Relaxed point defects in Ba2SrTeO6 (R-3)

Each is one defect in a periodic cell, named by the atoms that it adds and removes. Nearby atoms may have rearranged, and its site needn't be the most stable one. Unless it was free, the lattice is the bulk crystal's, which may come from another functional.

One O vacancy (Ba12O35Sr6Te6, charge +2), loosely relaxed in r2SCAN:
59
Lattice="0 3.5295 9.8298 0 10.5884 0 -9.1698 5.2942 0" pbc="T T T"
Sr -2.999 5.251 0.011
Sr -9.162 5.413 0.09
Ba -0.02 7.26 1.05
O -8.246 9.85 1.089
Ba -3.156 12.272 1.114
Ba -5.926 7.029 1.174
O -1.8 9.642 1.218
O -4.862 4.477 1.327
O -3.057 7.238 1.342
O -5.965 12.56 1.316
O -4.526 9.535 1.424
O -7.577 14.777 1.383
O -1.67 4.016 1.673
O -0.324 1.783 1.984
Te -3.04 8.825 2.438
Te -9.138 8.875 2.402
Te -6.102 14.11 2.443
O -7.512 8.367 3.232
O -1.555 8.09 3.435
O -3.039 10.423 3.53
O -4.638 13.44 3.526
O -6.242 5.067 3.591
O -4.283 7.991 3.65
O -7.373 13.163 3.559
Ba -3.201 5.379 3.728
Ba -5.918 10.646 3.737
Ba -9.107 15.617 3.769
O -0.445 4.594 3.91
Sr -0.001 6.931 4.834
Sr -6.152 7.101 4.881
Sr -3.003 12.384 4.907
Ba -3.057 8.828 6.146
Ba -6.093 14.132 6.125
O -4.522 5.884 6.245
O -4.815 11.527 6.206
O -7.966 16.859 6.169
O -1.811 6.307 6.256
O -5.947 9.029 6.291
O -7.548 11.234 6.286
O -1.46 11.207 6.257
O -8.987 14.285 6.255
O -2.783 14.333 6.251
Ba -9.104 8.862 6.395
Te -9.156 15.911 7.338
Te -3.048 5.312 7.354
Te -6.076 10.611 7.376
Ba -9.138 12.441 8.375
O -7.671 15.319 8.401
O -1.55 4.763 8.472
O -3.286 6.865 8.465
O -7.349 9.713 8.541
O -1.212 9.679 8.502
O -4.617 9.981 8.463
O -6.239 12.188 8.458
O -0.154 12.206 8.467
O -4.263 14.901 8.477
Ba -6.089 7.089 8.608
Ba -3.056 12.347 8.588
Sr -6.137 14.13 9.812

One O vacancy (Ba12O35Sr6Te6, charge +1, atomic moments summing to 0.7 μB), loosely relaxed in r2SCAN:
59
Lattice="0 3.5295 9.8298 0 10.5884 0 -9.1698 5.2942 0" pbc="T T T"
Sr -3.053 5.265 0.012
Sr -6.152 10.576 0.004
Sr -0.002 10.586 0.011
Ba -3.136 12.275 1.105
Ba -6.093 7.036 1.212
Ba -0.034 7.117 1.187
O -1.88 9.722 1.206
O -4.953 4.489 1.254
O -8.134 9.794 1.258
O -9.018 7.172 1.444
O -2.947 7.231 1.387
O -4.587 9.433 1.433
O -5.941 12.529 1.364
O -7.638 14.677 1.418
O -1.681 3.975 1.554
Te -3.053 8.842 2.448
Te -0.023 3.514 2.491
Te -6.104 14.114 2.452
O -6.272 5.111 3.544
O -1.524 8.249 3.47
O -7.609 8.299 3.515
O -3.14 10.471 3.495
O -4.581 13.54 3.495
O -0.288 5.065 3.637
O -7.298 13.18 3.648
Ba -3.123 5.39 3.705
O -4.233 7.961 3.687
Ba -6.061 10.602 3.727
Ba -9.081 15.756 3.712
Sr -0.002 7.049 4.911
Sr -6.101 7.07 4.923
Sr -3.057 12.371 4.918
Ba -3.049 8.839 6.146
Ba -6.121 14.126 6.141
Ba -9.086 8.872 6.247
O -4.875 11.578 6.221
O -8.963 14.326 6.25
O -2.756 14.354 6.194
O -7.968 16.869 6.196
O -4.541 5.847 6.279
O -1.851 6.339 6.261
O -5.918 9.049 6.253
O -7.591 11.212 6.325
O -1.482 11.186 6.266
Te -3.044 5.291 7.353
Te -6.095 10.598 7.376
Te -9.164 15.894 7.354
O -1.54 4.724 8.425
O -4.606 9.994 8.432
O -7.667 15.312 8.421
O -3.302 6.82 8.502
O -7.325 9.616 8.507
O -1.208 9.628 8.511
O -6.293 12.139 8.507
O -0.193 12.165 8.46
O -4.246 14.839 8.467
Ba -6.105 7.061 8.619
Ba -3.047 12.323 8.613
Ba -9.167 12.35 8.557

One Ba vacancy (Ba11O36Sr6Te6, charge -2), loosely relaxed in r2SCAN:
59
Lattice="0 3.5295 9.8298 0 10.5884 0 -9.1698 5.2942 0" pbc="T T T"
Sr -0.01 10.588 0.186
Ba -0.034 7.086 1.232
O -1.456 4.206 1.315
O -4.766 4.442 1.327
Ba -6.129 6.998 1.257
O -2.947 7.232 1.297
O -8.918 7.418 1.255
O -1.99 9.758 1.27
O -7.934 9.926 1.346
Ba -2.998 12.387 1.253
O -5.74 12.5 1.346
O -7.422 14.631 1.25
O -4.655 9.328 1.355
Te -3.158 8.777 2.436
Te -9.165 8.915 2.439
Te -6.017 14.066 2.437
O -1.289 2.737 3.529
O -6.14 5.031 3.541
O -0.21 5.208 3.543
O -4.422 7.792 3.541
O -1.76 8.088 3.541
O -7.239 13.08 3.543
O -7.703 8.357 3.551
O -3.408 10.309 3.569
O -4.546 13.457 3.553
Ba -3.046 5.287 3.683
Ba -6.126 10.583 3.662
Sr -6.279 6.969 4.873
Sr -2.9 12.248 4.875
Sr -9.16 12.546 4.868
Ba -3.123 8.785 6.032
Ba -0.004 3.581 6.123
Ba -6.048 14.088 6.055
O -4.501 5.876 6.222
O -5.914 9.004 6.239
O -7.594 11.178 6.214
O -4.873 11.544 6.225
O -2.798 14.307 6.228
O -1.787 6.279 6.256
O -7.956 16.985 6.447
O -1.544 11.106 6.46
O -8.825 14.314 6.451
Te -3.037 5.279 7.347
Te -6.139 10.583 7.338
Te -9.162 15.908 7.475
O -6.359 12.157 8.429
O -4.279 14.867 8.426
O -1.572 4.701 8.476
O -3.29 6.83 8.459
O -7.4 9.62 8.456
O -4.689 9.987 8.458
Ba -6.133 7.074 8.616
O -1.148 9.577 8.62
O -0.308 12.165 8.612
Ba -3.05 12.341 8.616
Ba -9.159 12.357 8.62
O -7.673 15.429 8.608
Sr -3.056 8.819 9.771
Sr -6.106 14.12 9.799

One Sr vacancy (Ba12O36Sr5Te6, charge -2), loosely relaxed in r2SCAN:
59
Lattice="0 3.5295 9.8298 0 10.5884 0 -9.1698 5.2942 0" pbc="T T T"
Sr -6.109 10.586 0.017
Ba -6.275 6.943 1.122
Ba -0.02 7.229 1.122
Ba -2.873 12.289 1.133
O -8.943 7.322 1.317
O -1.869 9.772 1.348
O -7.52 14.674 1.333
O -1.507 4.11 1.36
O -4.847 4.551 1.391
O -2.792 7.22 1.387
O -4.581 9.301 1.365
O -7.984 9.898 1.355
O -5.764 12.553 1.367
Te -0.011 3.554 2.461
Te -3.079 8.797 2.468
Te -6.081 14.112 2.465
Ba -0.001 10.59 3.363
O -1.227 2.504 3.533
O -7.671 8.276 3.52
O -7.325 13.089 3.543
O -6.391 5.083 3.573
O -0.284 5.076 3.599
O -4.256 7.803 3.622
O -1.584 8.281 3.587
O -3.35 10.376 3.56
O -4.64 13.588 3.627
Ba -3.049 5.285 3.691
Ba -6.126 10.583 3.704
Sr -6.15 7.063 4.913
Sr -0.001 7.059 4.913
Sr -3.019 12.349 4.912
Ba -3.044 8.826 6.122
Ba -6.12 14.126 6.136
O -4.532 5.823 6.201
O -7.583 11.132 6.236
O -4.911 11.606 6.205
O -8.885 14.336 6.228
O -1.845 6.323 6.283
O -5.819 9.035 6.266
O -1.498 11.135 6.304
O -2.78 14.328 6.253
O -7.942 16.907 6.294
Ba 0.001 3.529 6.462
Te -3.089 5.3 7.361
Te -6.092 10.614 7.357
Te -9.159 15.858 7.366
O -6.376 12.192 8.438
O -4.321 14.86 8.437
O -1.649 4.738 8.493
O -3.406 6.857 8.461
O -1.187 9.514 8.47
O -7.303 9.641 8.477
O -4.59 10.109 8.462
O -0.227 12.09 8.508
O -7.663 15.303 8.466
Ba -6.295 7.124 8.694
Ba -9.149 12.185 8.701
Ba -2.893 12.466 8.703
Sr -3.061 8.826 9.809

One interstitial O atom (Ba12O37Sr6Te6, charge -2), loosely relaxed in r2SCAN:
61
Lattice="0 3.5295 9.8298 0 10.5884 0 -9.1698 5.2942 0" pbc="T T T"
Sr -6.074 10.607 0.009
O -1.41 4.205 1.244
Ba -6.127 7.07 1.239
O -2.685 7.38 1.245
Ba -9.122 12.32 1.179
O -7.422 14.777 1.241
O -4.423 9.485 1.319
Ba -3.027 12.483 1.255
O -5.782 12.597 1.333
O -8.949 7.276 1.352
O -7.859 9.767 1.396
O -4.685 4.526 1.495
O -1.731 9.928 1.499
Te -0.035 3.554 2.438
Te -6.053 14.148 2.45
Te -3.013 8.849 2.461
O -4.288 7.767 3.417
O -7.41 13.165 3.404
O -1.392 2.62 3.465
O -0.246 5.13 3.522
O -6.383 5.109 3.566
O -7.832 8.206 3.645
O -1.584 8.219 3.586
O -4.671 13.548 3.649
Ba -3.015 5.233 3.659
O -3.324 10.323 3.665
Ba -6.155 10.644 3.731
Ba -0.018 10.646 3.697
Sr -6.069 7.105 4.893
Sr -9.096 12.365 4.912
Sr -3.156 12.235 5.143
O -5.389 11.841 5.856
O -4.337 5.945 6.092
Ba -2.928 8.738 6.074
O -1.18 11.262 6.095
Ba -6.084 14.238 6.123
Ba -9.103 8.873 6.154
O -5.775 9.048 6.209
O -8.782 14.381 6.169
O -7.666 11.117 6.261
O -2.768 14.323 6.318
O -1.642 6.215 6.378
O -7.715 16.895 6.426
Te -5.965 10.616 7.334
Te -3.032 5.332 7.37
O -3.872 10.717 7.359
Te -9.081 15.883 7.354
O -1.166 9.523 8.321
O -7.627 9.702 8.266
O -3.303 6.913 8.43
O -4.409 15.015 8.365
O -0.232 12.097 8.533
O -6.206 12.159 8.489
Ba -9.038 12.255 8.532
O -7.712 15.242 8.546
O -1.72 4.706 8.639
Ba -6.128 7.14 8.614
Ba -2.971 12.576 8.735
O -5.291 9.58 8.935
Sr -3.095 8.998 9.637
Sr -9.127 8.839 9.816

One interstitial O atom (Ba12O37Sr6Te6, charge -1, atomic moments summing to 0.9 μB), loosely relaxed in r2SCAN:
61
Lattice="0 3.5295 9.8298 0 10.5884 0 -9.1698 5.2942 0" pbc="T T T"
Sr -9.122 5.308 0.002
Ba -6.111 7.049 1.222
Ba -9.129 12.34 1.196
Ba -3.023 12.438 1.249
O -1.39 4.188 1.263
O -8.926 7.278 1.347
O -2.722 7.358 1.263
O -4.417 9.497 1.315
O -5.795 12.596 1.321
O -7.437 14.77 1.263
O -7.852 9.778 1.407
O -4.718 4.526 1.476
O -1.717 9.881 1.482
Te -0.011 3.543 2.45
Te -3.016 8.844 2.462
Te -6.057 14.14 2.454
O -4.309 7.803 3.439
O -7.382 13.148 3.44
O -1.356 2.6 3.478
O -0.24 5.108 3.55
O -6.368 5.095 3.584
O -7.805 8.201 3.645
O -1.606 8.195 3.602
O -3.299 10.335 3.65
O -4.656 13.544 3.625
Ba -3.02 5.26 3.683
Ba -6.124 10.595 3.67
Ba -0.001 10.633 3.7
Sr -6.079 7.095 4.9
Sr -9.101 12.364 4.909
Sr -3.101 12.295 5.041
O -5.329 11.813 5.864
O -4.36 5.967 6.14
Ba -2.961 8.741 6.07
Ba -9.122 8.854 6.149
O -1.209 11.297 6.116
Ba -6.1 14.269 6.12
O -5.829 9.064 6.203
O -8.845 14.378 6.191
O -7.63 11.151 6.273
O -2.78 14.333 6.295
O -1.658 6.222 6.36
O -7.728 16.872 6.425
O -4.002 10.896 7.13
Te -3.026 5.325 7.374
Te -6.043 10.586 7.358
Te -9.109 15.898 7.362
O -1.261 9.597 8.327
O -7.559 9.69 8.311
O -4.388 15.002 8.387
O -3.27 6.891 8.463
O -6.232 12.141 8.48
O -0.209 12.114 8.542
O -1.69 4.67 8.604
Ba -6.102 7.128 8.63
Ba -9.093 12.305 8.571
O -7.757 15.217 8.556
Ba -2.941 12.561 8.737
O -5.123 9.635 8.835
Sr -3.052 8.909 9.748
Sr -6.082 14.125 9.829

One interstitial O atom (Ba12O37Sr6Te6, charge -3, atomic moments summing to 0.9 μB), loosely relaxed in r2SCAN:
61
Lattice="0 3.5295 9.8298 0 10.5884 0 -9.1698 5.2942 0" pbc="T T T"
Sr -6.085 10.646 0.043
Sr -9.167 15.872 0.014
O -1.419 4.196 1.243
Ba -6.152 7.076 1.202
O -2.666 7.402 1.23
Ba -9.128 12.313 1.177
Ba -3.032 12.502 1.248
O -7.428 14.775 1.248
O -8.955 7.279 1.346
O -4.444 9.483 1.333
O -5.765 12.629 1.323
O -7.88 9.784 1.407
O -4.678 4.541 1.519
O -1.768 9.958 1.524
Te -0.046 3.549 2.438
Te -3.032 8.85 2.466
Te -6.049 14.156 2.456
O -4.281 7.723 3.395
O -7.406 13.149 3.39
O -1.4 2.61 3.458
O -0.28 5.126 3.516
O -6.405 5.091 3.581
O -1.594 8.23 3.581
O -4.655 13.56 3.639
Ba -3.026 5.217 3.672
O -7.853 8.204 3.651
O -3.354 10.303 3.688
Ba -9.166 15.943 3.689
Ba -6.168 10.626 3.769
Sr -6.078 7.075 4.869
Sr -9.115 12.38 4.89
Sr -3.123 12.23 5.144
O -5.352 11.912 5.793
O -4.34 5.925 6.086
Ba -2.959 8.733 6.081
O -5.676 8.981 6.117
O -1.149 11.228 6.059
Ba -6.076 14.242 6.145
Ba -9.1 8.883 6.178
O -7.727 11.095 6.168
O -8.736 14.378 6.171
O -2.766 14.32 6.332
O -1.659 6.218 6.371
O -7.719 16.914 6.44
Te -5.899 10.616 7.32
O -3.745 10.743 7.344
Te -3.037 5.334 7.375
Te -9.077 15.878 7.353
O -1.128 9.472 8.307
O -7.704 9.611 8.307
O -3.319 6.918 8.424
O -4.415 15.031 8.378
O -0.289 12.074 8.538
Ba -8.979 12.204 8.505
O -6.219 12.262 8.546
Ba -6.129 7.196 8.597
O -7.708 15.287 8.569
O -1.737 4.72 8.654
Ba -3.017 12.604 8.75
O -5.222 9.558 9.016
Sr -3.064 8.997 9.634

One interstitial Ba atom (Ba13O36Sr6Te6, charge +2), loosely relaxed in r2SCAN:
61
Lattice="0 3.5295 9.8298 0 10.5884 0 -9.1698 5.2942 0" pbc="T T T"
Ba -5.072 7.647 0.466
O -2.655 7.519 1.096
O -5.726 12.688 1.139
O -0.161 2.079 1.233
Ba -9.156 12.311 1.229
Ba -2.964 12.353 1.181
O -1.435 4.417 1.422
O -5.008 4.747 1.406
O -7.812 9.614 1.38
O -4.2 9.841 1.354
O -7.638 14.555 1.418
O -1.543 9.919 1.622
Ba -7.144 6.362 1.944
Te -0.079 3.582 2.466
Te -2.907 8.887 2.472
Te -6.064 14.017 2.453
O -4.397 7.846 3.218
O -4.504 13.535 3.401
O -1.376 2.671 3.544
O -7.185 12.839 3.455
O -0.086 5.08 3.628
O -1.635 8.003 3.586
O -7.89 8.071 3.634
Ba -6.065 10.42 3.642
Ba -2.98 5.312 3.704
O -3.135 10.223 3.814
O -6.445 15.415 3.785
Ba -0.263 10.528 3.979
Sr -6.065 7.045 4.941
Sr -9.048 12.326 4.92
Sr -3.127 12.351 4.883
O -5.124 11.557 5.939
Ba -0.027 3.497 6.014
O -4.418 6.035 6.238
Ba -2.988 8.754 6.181
Ba -6.069 14.164 6.173
O -8.974 14.342 6.217
O -2.883 14.365 6.168
O -1.718 6.254 6.292
O -6.005 8.983 6.274
O -1.438 11.253 6.3
O -7.888 16.843 6.282
O -7.77 11.047 6.484
Te -3.016 5.315 7.338
Te -6.101 10.607 7.275
Te -9.129 15.873 7.383
O -4.379 10.137 8.113
O -6.157 12.288 8.276
Ba -2.782 12.543 8.324
O -1.602 4.563 8.418
O -4.318 14.95 8.375
O -3.158 6.823 8.534
O -1.198 9.589 8.455
O -0.141 12.127 8.509
O -7.68 15.259 8.467
Ba -6.072 7.063 8.592
Ba -9.13 12.351 8.582
O -7.026 9.739 8.778
Sr -9.168 8.79 9.73
Sr -3.013 8.803 9.79
Sr -6.091 14.228 9.81

One interstitial Ba atom (Ba13O36Sr6Te6, charge +1, atomic moments summing to 0.9 μB), loosely relaxed in r2SCAN:
61
Lattice="0 3.5295 9.8298 0 10.5884 0 -9.1698 5.2942 0" pbc="T T T"
Ba -4.981 7.714 0.48
O -2.544 7.478 0.877
O -5.714 12.717 1.103
O -0.122 2.068 1.247
Ba -9.14 12.308 1.235
Ba -2.97 12.369 1.19
O -4.247 9.987 1.304
O -1.442 4.391 1.393
O -4.977 4.731 1.44
O -7.821 9.635 1.417
O -7.615 14.593 1.414
O -1.518 9.987 1.61
Ba -7.047 6.419 1.982
Te -0.099 3.572 2.469
Te -2.869 8.913 2.458
Te -6.068 14.001 2.451
O -4.692 7.675 3.19
O -7.192 12.789 3.405
O -4.526 13.521 3.427
O -1.415 2.65 3.524
O -0.159 5.07 3.636
O -1.522 8.019 3.597
Ba -6.008 10.361 3.605
Ba -3.041 5.349 3.683
O -7.942 8.074 3.673
O -6.493 15.373 3.797
O -3.122 10.237 3.867
Ba -0.261 10.528 3.957
Sr -8.999 12.302 4.938
Sr -3.155 12.353 4.909
Sr -6.103 7.03 4.991
O -5.209 11.578 5.915
Ba -0.055 3.493 6.012
O -4.402 6.03 6.217
Ba -2.966 8.745 6.161
Ba -6.057 14.17 6.177
O -8.948 14.344 6.202
O -2.85 14.375 6.16
O -1.707 6.274 6.312
O -5.988 8.978 6.311
O -1.445 11.256 6.314
O -7.917 16.851 6.293
O -7.812 10.983 6.566
Te -3.011 5.316 7.333
Te -6.098 10.612 7.3
Te -9.135 15.863 7.382
O -4.342 10.187 8.069
O -6.199 12.294 8.287
O -4.329 14.941 8.338
O -1.602 4.569 8.432
O -1.189 9.537 8.417
Ba -2.755 12.553 8.373
O -3.19 6.818 8.524
O -0.135 12.123 8.519
O -7.682 15.258 8.454
Ba -6.079 7.061 8.612
Ba -9.131 12.342 8.617
O -6.941 9.724 8.839
Sr -9.116 8.821 9.742
Sr -3.022 8.8 9.767
Sr -6.109 14.238 9.808

One interstitial Sr atom (Ba12O36Sr7Te6, charge +2), loosely relaxed in r2SCAN:
61
Lattice="0 3.5295 9.8298 0 10.5884 0 -9.1698 5.2942 0" pbc="T T T"
Sr -0.122 10.519 0.027
Sr -6.072 10.603 0.029
Ba -6.997 7.424 0.769
O -8.151 9.693 1.108
O -2.12 9.955 1.15
O -4.763 4.165 1.198
Ba -9.047 12.331 1.178
Ba -3.075 12.473 1.22
O -7.488 14.81 1.322
O -2.519 7.318 1.357
O -0.234 1.953 1.476
O -4.697 8.975 1.483
O -6.098 12.425 1.535
O -1.652 4.245 1.575
Sr -4.61 6.435 1.865
Te -0.106 3.608 2.498
Te -2.972 8.891 2.46
Te -6.086 14.105 2.464
O -6.051 5.236 3.395
O -7.689 8.214 3.395
O 0 5.229 3.488
O -1.372 8.6 3.46
O -3.428 10.422 3.497
O -4.656 13.497 3.607
O -3.901 7.715 3.746
Ba -6.178 10.66 3.72
O -7.359 13.443 3.702
O -1.212 2.803 3.835
Ba -8.982 16.014 3.765
Ba -2.85 5.043 4.036
Sr -9.155 12.443 4.848
Sr -6.039 7.127 4.922
Sr -3.038 12.289 4.942
Ba -2.986 8.837 6.077
O -7.455 11.171 6.12
O -1.769 6.182 6.204
Ba -9.142 8.837 6.214
O -1.374 11.131 6.193
Ba -6.081 14.119 6.158
O -7.848 16.843 6.21
O -4.499 5.829 6.272
O -8.869 14.293 6.324
O -5.796 8.98 6.405
O -4.732 11.469 6.401
O -2.863 14.247 6.372
Te -9.094 15.908 7.349
Te -3.042 5.286 7.401
Te -6.115 10.601 7.383
O -3.19 6.929 8.372
Ba -0.078 7.126 8.359
O -7.54 9.716 8.375
O -6.448 12.249 8.363
O -0.195 12.203 8.403
O -1.553 4.759 8.473
O -1.181 9.675 8.464
O -7.645 15.381 8.504
Ba -6.092 7.102 8.602
Ba -3.051 12.34 8.597
O -4.262 14.998 8.602
O -4.859 10.066 8.8
Sr -2.908 8.791 9.672

One interstitial Sr atom (Ba12O36Sr7Te6, charge +1, atomic moments summing to 0.9 μB), loosely relaxed in r2SCAN:
61
Lattice="0 3.5295 9.8298 0 10.5884 0 -9.1698 5.2942 0" pbc="T T T"
Sr -0.107 10.518 0.011
Sr -6.1 10.601 0.013
Ba -6.961 7.37 0.765
O -8.166 9.673 1.094
O -2.094 10.027 1.119
O -4.784 4.265 1.212
O -2.452 7.252 1.187
Ba -9.053 12.328 1.18
Ba -3.088 12.483 1.239
O -7.506 14.774 1.308
O -4.939 8.978 1.432
O -0.219 1.938 1.481
O -6.022 12.458 1.505
O -1.662 4.208 1.577
Sr -4.556 6.577 1.962
Te -0.103 3.596 2.491
Te -2.911 8.947 2.474
Te -6.078 14.132 2.456
O -6.111 5.252 3.386
O -7.686 8.22 3.401
O -1.269 8.625 3.44
O -0.015 5.223 3.479
O -3.384 10.512 3.526
O -4.636 13.555 3.607
Ba -6.145 10.625 3.663
O -7.328 13.402 3.685
O -1.194 2.789 3.843
Ba -8.978 16.041 3.761
O -3.884 7.598 3.957
Ba -2.84 5.047 4.051
Sr -9.146 12.438 4.849
Sr -6.045 7.108 4.947
Sr -3.033 12.322 4.97
Ba -2.995 8.835 6.088
O -7.469 11.141 6.084
Ba -6.083 14.096 6.146
O -1.788 6.201 6.222
Ba -9.142 8.833 6.215
O -1.368 11.116 6.172
O -7.863 16.865 6.237
O -4.542 5.775 6.329
O -8.83 14.297 6.313
O -5.785 8.987 6.373
O -4.758 11.502 6.381
O -2.836 14.253 6.383
Te -9.107 15.901 7.348
Te -3.045 5.273 7.422
Te -6.128 10.598 7.351
O -7.532 9.683 8.344
O -6.496 12.236 8.336
O -3.222 6.904 8.402
Ba -0.09 7.126 8.378
O -1.191 9.623 8.42
O -0.243 12.185 8.409
O -1.529 4.78 8.47
O -7.662 15.396 8.512
Ba -6.089 7.104 8.61
O -4.23 14.95 8.631
O -4.856 10.069 8.739
Ba -3.073 12.32 8.662
Sr -2.938 8.794 9.689

One interstitial Te atom (Ba12O36Sr6Te7, charge +6), loosely relaxed in r2SCAN:
61
Lattice="0 3.5295 9.8298 0 10.5884 0 -9.1698 5.2942 0" pbc="T T T"
Sr -6.287 10.612 0.087
Sr -3.205 4.88 0.328
O -2.466 7.238 0.652
O -5.136 4.57 1.343
Ba -6.234 7.09 1.304
O -4.525 9.472 1.347
O -8.03 9.682 1.298
O -1.906 9.86 1.31
O -9.076 7.177 1.39
Ba -3.102 12.307 1.385
O -5.991 12.557 1.368
O -1.539 4.037 1.549
Ba -9.007 12.241 1.533
O -7.738 14.646 1.478
Te -0.014 3.464 2.53
Te -3.08 8.918 2.457
Te -6.19 14.099 2.509
O -4.244 7.65 3.257
O -1.628 8.065 3.326
O -7.658 8.199 3.519
O -4.62 13.522 3.504
Ba -9.15 15.899 3.465
O -0.125 5.064 3.624
O -1.188 2.522 3.742
O -6.394 5.034 3.679
O -3.271 10.301 3.699
Ba -6.158 10.615 3.704
O -7.316 13.061 3.665
Ba -3.047 5.217 3.792
Sr -6.142 7.094 4.885
Sr -0.025 7.116 4.927
Sr -3.082 12.339 4.97
O -8.922 14.614 5.892
Ba -0.145 3.752 6.018
Ba -3.145 8.601 5.973
Ba -6.015 14.153 5.969
O -4.463 6.088 6.205
O -1.747 6.179 6.228
O -5.816 9.095 6.346
O -4.969 11.636 6.261
O -3.071 14.372 6.297
O -7.718 11.259 6.423
O -8.092 17.296 6.404
O -1.702 11.073 6.779
Te -8.892 15.87 7.216
Te -3.083 5.415 7.34
Te -6.203 10.674 7.322
O -7.485 15.3 8.225
O -3.803 10.012 8.273
O -3.156 6.977 8.401
O -0.973 9.215 8.433
O -1.742 4.619 8.496
O -4.51 15.28 8.505
Ba -6.016 7.067 8.65
O -7.126 9.618 8.617
O -6.099 12.057 8.62
Ba -3.547 13.132 8.635
Te -2.112 10.651 8.66
Ba -0.036 6.781 8.794
O -0.465 11.712 8.793
Sr -9.164 19.332 9.794

One interstitial Te atom (Ba12O36Sr6Te7, charge +4), loosely relaxed in r2SCAN:
61
Lattice="0 3.5295 9.8298 0 10.5884 0 -9.1698 5.2942 0" pbc="T T T"
Sr -6.246 10.595 0.091
Sr -3.142 4.936 0.193
O -4.379 9.355 1.145
O -5.072 4.411 1.202
O -2.535 7.144 1.195
Ba -6.188 7.036 1.279
O -8.007 9.706 1.306
Ba -3.068 12.206 1.27
O -9.004 7.176 1.375
O -1.727 9.784 1.43
O -6.101 12.477 1.426
O -1.533 3.957 1.474
O -7.7 14.701 1.519
Ba -8.953 12.276 1.574
Te -3.035 8.83 2.42
Te -0.016 3.448 2.503
Te -6.148 14.096 2.472
O -4.3 7.713 3.29
O -4.604 13.476 3.446
O -7.666 8.219 3.532
O -1.654 8.153 3.548
O -0.176 5.041 3.589
O -6.218 5.098 3.571
O -3.372 10.322 3.568
Ba -9.124 15.859 3.561
O -1.189 2.471 3.703
Ba -3.036 5.257 3.724
Ba -6.162 10.605 3.677
O -7.316 13.183 3.729
Sr -6.088 7.149 4.866
Sr -3.096 12.295 4.903
Sr -0.025 7.058 4.952
Ba -6.135 14.342 5.867
Ba -0.238 3.512 6.044
O -1.785 6.073 6.069
Ba -3.005 8.753 6.108
O -8.015 16.828 6.077
O -0.181 9.088 6.233
O -5.155 11.634 6.168
O -3.231 14.429 6.155
O -4.493 6.191 6.288
O -5.737 9.046 6.402
O -7.853 10.978 6.388
O -1.593 11.315 6.888
Te -3.063 5.437 7.301
Te -6.298 10.601 7.304
Te -8.995 15.849 7.329
Ba -3.984 13.062 8.13
O -7.536 14.986 8.12
O -2.856 7.036 8.29
O -1.708 4.541 8.35
O -3.718 10.337 8.537
O -6.373 12.044 8.532
Ba -6.133 6.961 8.62
O -4.409 15.445 8.599
Ba -0.076 6.996 8.727
O -7.068 9.526 8.656
O -8.929 17.196 8.681
O -1.039 9.624 8.891
Te -2.123 11.166 9.14
Sr -0.011 14.057 9.773

One interstitial Te atom (Ba12O36Sr6Te7, charge +3, atomic moments summing to 0.8 μB), loosely relaxed in r2SCAN:
61
Lattice="0 3.5295 9.8298 0 10.5884 0 -9.1698 5.2942 0" pbc="T T T"
Sr -6.269 10.595 0.11
Sr -3.099 4.967 0.221
O -5.09 4.455 1.157
Ba -6.229 7.038 1.211
O -2.486 7.175 1.21
O -4.379 9.349 1.156
O -8.074 9.716 1.285
Ba -3.096 12.202 1.254
O -9.043 7.17 1.385
O -6.088 12.506 1.397
O -1.743 9.811 1.491
O -7.708 14.706 1.517
O -1.588 3.939 1.567
Ba -8.94 12.272 1.619
Te -3.045 8.815 2.439
Te -6.135 14.111 2.445
Te -0.021 3.439 2.518
O -4.3 7.662 3.261
O -4.567 13.502 3.396
O -7.624 8.207 3.462
O -0.149 5.032 3.615
O -6.214 5.086 3.554
O -1.665 8.145 3.583
O -3.396 10.292 3.602
Ba -9.126 15.845 3.566
O -7.304 13.182 3.704
O -1.131 2.462 3.768
Ba -3.019 5.256 3.755
Ba -6.168 10.594 3.775
Sr -6.087 7.102 4.827
Sr -3.08 12.297 4.905
Sr -0.018 7.054 4.965
Ba -6.141 14.283 5.855
O -8.038 16.801 6.007
Ba -0.108 3.537 6.122
O -1.787 6.084 6.109
Ba -3.065 8.755 6.12
O -5.137 11.719 6.079
O -5.886 9.023 6.194
O -3.214 14.407 6.194
O -4.498 6.159 6.284
O -0.171 9.044 6.281
O -7.783 11.064 6.356
O -1.569 11.288 6.911
Te -3.078 5.42 7.328
Te -6.259 10.574 7.328
Te -8.956 15.846 7.317
Ba -4.056 12.973 8.133
O -7.449 15.058 8.089
O -2.923 7.041 8.311
O -1.716 4.554 8.382
Ba -6.121 7.006 8.583
O -7.342 9.499 8.552
O -3.593 10.319 8.553
O -6.489 12.132 8.571
O -4.423 15.413 8.609
O -8.869 17.239 8.622
Ba -0.048 6.946 8.695
O -0.93 9.666 8.946
Te -2.037 11.207 9.142
Sr -0.058 14.043 9.797
